Relaxed point defects in WMo (Cmmm)

Each is one defect in a periodic cell, named by the atoms that it adds and removes. Nearby atoms may have rearranged, and its site needn't be the most stable one. Unless it was free, the lattice is the bulk crystal's, which may come from another functional.

Fe in place of one W atom (FeMo24W23, net moment 2.9 μB), relaxed in r2SCAN:
48
Lattice="9.4784 0 0 3.1595 0 -8.9366 0 8.942 -4.4683" pbc="T T T"
Mo 3.158 6.73 -11.188
Mo 6.317 6.707 -11.172
Mo 9.48 6.708 -11.173
W 4.735 2.229 -8.936
W 7.9 2.235 -8.937
W 11.063 2.227 -8.936
W 3.159 4.472 -8.942
W 6.319 4.471 -8.936
W 9.479 4.477 -8.932
W 4.739 6.706 -8.935
W 7.898 6.706 -8.938
W 11.059 6.704 -8.936
Mo 4.735 0 -6.71
Mo 7.899 0 -6.702
Mo 11.06 0 -6.704
Mo 3.159 2.213 -6.72
Mo 6.317 2.234 -6.703
Mo 9.48 2.235 -6.705
Mo 1.58 4.471 -6.702
Mo 4.739 4.472 -6.701
Mo 7.899 4.47 -6.704
Mo 3.158 6.707 -6.7
Mo 6.321 6.708 -6.702
Mo 9.479 6.729 -6.685
W 3.161 0 -4.47
W 6.319 0 -4.468
W 9.477 0 -4.466
W 1.579 2.238 -4.469
W 4.74 2.235 -4.467
W 7.899 2.236 -4.47
W 3.159 4.465 -4.472
W 6.319 4.471 -4.469
W 9.479 4.47 -4.463
W 1.575 6.715 -4.469
W 4.738 6.707 -4.468
W 7.903 6.713 -4.469
W 6.337 8.941 -4.469
Mo 1.578 0 -2.233
Mo 4.739 0 -2.235
Mo 7.903 0 -2.227
Mo 3.158 2.234 -2.232
Mo 6.321 2.235 -2.233
Mo 9.48 2.212 -2.217
Mo 1.58 4.472 -2.234
Mo 4.739 4.471 -2.234
Mo 7.899 4.47 -2.234
Fe 0 0 0
W 3.141 0.001 0

Fe in place of one Mo atom (FeMo23W24, net moment 2.9 μB), relaxed in r2SCAN:
48
Lattice="9.4784 0 0 3.1595 0 -8.9366 0 8.942 -4.4683" pbc="T T T"
Mo 4.74 4.465 -11.165
Mo 3.16 6.709 -11.17
Mo 6.318 6.711 -11.171
Mo 9.478 6.707 -11.171
W 4.738 6.722 -8.96
W 3.165 0 -8.928
W 6.314 0 -8.934
W 4.741 2.219 -8.913
W 7.898 2.234 -8.937
W 11.059 2.235 -8.937
W 3.159 4.47 -8.936
W 6.319 4.472 -8.937
W 9.478 4.471 -8.937
W 7.898 6.707 -8.936
W 11.059 6.708 -8.936
Fe 4.739 0 -6.702
Mo 7.879 0 -6.703
Mo 11.078 0 -6.702
Mo 3.16 2.231 -6.702
Mo 6.318 2.233 -6.703
Mo 9.479 2.235 -6.702
Mo 1.579 4.477 -6.697
Mo 4.739 4.477 -6.708
Mo 7.9 4.471 -6.702
Mo 3.16 6.706 -6.702
Mo 6.319 6.708 -6.702
Mo 9.478 6.71 -6.703
W 3.164 0 -4.47
W 6.313 0 -4.477
W 9.478 0 -4.467
W 1.58 2.234 -4.469
W 4.738 2.219 -4.491
W 7.898 2.234 -4.468
W 3.159 4.471 -4.468
W 6.319 4.471 -4.467
W 9.479 4.471 -4.47
W 4.739 6.708 -4.468
W 7.899 6.708 -4.469
W 1.581 6.723 -4.446
Mo 1.579 0 -2.23
Mo 4.739 0 -2.238
Mo 7.899 0 -2.234
Mo 3.159 2.236 -2.235
Mo 6.319 2.232 -2.234
Mo 9.479 2.234 -2.234
Mo 4.74 4.464 -2.239
Mo 7.897 4.471 -2.234
W 6.319 0 -0.001
